Relaxed point defects in Y3As2Se (Immm)

Each is one defect in a periodic cell, named by the atoms that it adds and removes. Nearby atoms may have rearranged, and its site needn't be the most stable one. Unless it was free, the lattice is the bulk crystal's, which may come from another functional.

One Y vacancy (As16Se8Y23), relaxed in r2SCAN:
47
Lattice="-8.2052 5.7945 0 16.4105 0 0 0 0 -12.3269" pbc="T T T"
Y 0 0 -12.276
Y 8.205 0 -12.322
Se -4.103 2.897 -12.323
Se 4.103 2.897 -12.323
As 2.067 0 -10.308
As 6.147 0 -10.292
As 10.264 0 -10.292
As 14.344 0 -10.308
Y -2.018 2.859 -10.165
Y 2.018 2.859 -10.165
Y 6.188 2.936 -10.165
Y 10.223 2.936 -10.165
Y 4.052 0 -8.306
Y 8.205 0 -8.294
Y 12.358 0 -8.306
As -4.103 2.897 -8.201
As 0 2.921 -8.188
As 4.103 2.897 -8.201
As 8.205 2.873 -8.188
Se 6.144 0 -6.164
Se 10.266 0 -6.164
Y -2.027 2.869 -6.18
Y 2.027 2.869 -6.18
Y 6.178 2.925 -6.18
Y 10.232 2.925 -6.18
Se 2.085 0 -6.136
Se 14.326 0 -6.136
Y 0 0 -4.081
As -4.103 2.897 -4.138
As 0 2.898 -4.128
As 4.103 2.897 -4.138
As 8.205 2.896 -4.128
Y 4.097 0 -4.039
Y 8.205 0 -4.043
Y 12.313 0 -4.039
Y -2.055 2.894 -2.139
Y 2.055 2.894 -2.139
Y 6.151 2.9 -2.139
Y 10.26 2.9 -2.139
As 2.039 0 -2.04
As 6.16 0 -2.035
As 10.25 0 -2.035
As 14.372 0 -2.04
Y 4.101 0 -0.007
Y 12.309 0 -0.007
Se 0 2.897 0.001
Se 8.205 2.898 0.001

One Se vacancy (As16Se7Y24), relaxed in r2SCAN:
47
Lattice="-8.2052 5.7945 0 16.4105 0 0 0 0 -12.3269" pbc="T T T"
As 2.051 0 -10.283
As 6.14 0 -10.279
As 10.257 0 -10.296
As 14.373 0 -10.279
Y -2.051 2.897 -10.187
Y 2.051 2.894 -10.18
Y 6.154 2.897 -10.187
Y 10.257 2.9 -10.18
Y 4.11 0 -8.29
Y 8.208 0 -8.29
Y 12.305 0 -8.29
Y 16.403 0 -8.29
As -4.105 2.905 -8.192
As 0.003 2.89 -8.192
As 4.1 2.89 -8.192
As 8.208 2.905 -8.192
Se 6.153 0 -6.163
Se 10.257 0 -6.163
Se 14.36 0 -6.163
Y -2.051 2.897 -6.163
Y 2.051 2.905 -6.163
Y 6.154 2.897 -6.163
Y 10.257 2.89 -6.163
As -4.105 2.905 -4.135
As 0.003 2.89 -4.135
As 4.1 2.89 -4.135
As 8.208 2.905 -4.135
Y 4.11 0 -4.037
Y 8.208 0 -4.037
Y 12.305 0 -4.037
Y 16.403 0 -4.037
Y -2.051 2.897 -2.14
Y 2.051 2.894 -2.147
Y 6.154 2.897 -2.14
Y 10.257 2.9 -2.147
As 2.051 0 -2.044
As 6.14 0 -2.048
As 10.257 0 -2.031
As 14.373 0 -2.048
Y 0.001 0 0
Y 4.101 0 0
Y 8.197 0 0
Y 12.316 0 0
Se 0.001 2.898 0
Se 4.101 2.898 0
Se 8.206 2.896 0
Se 12.307 2.896 0
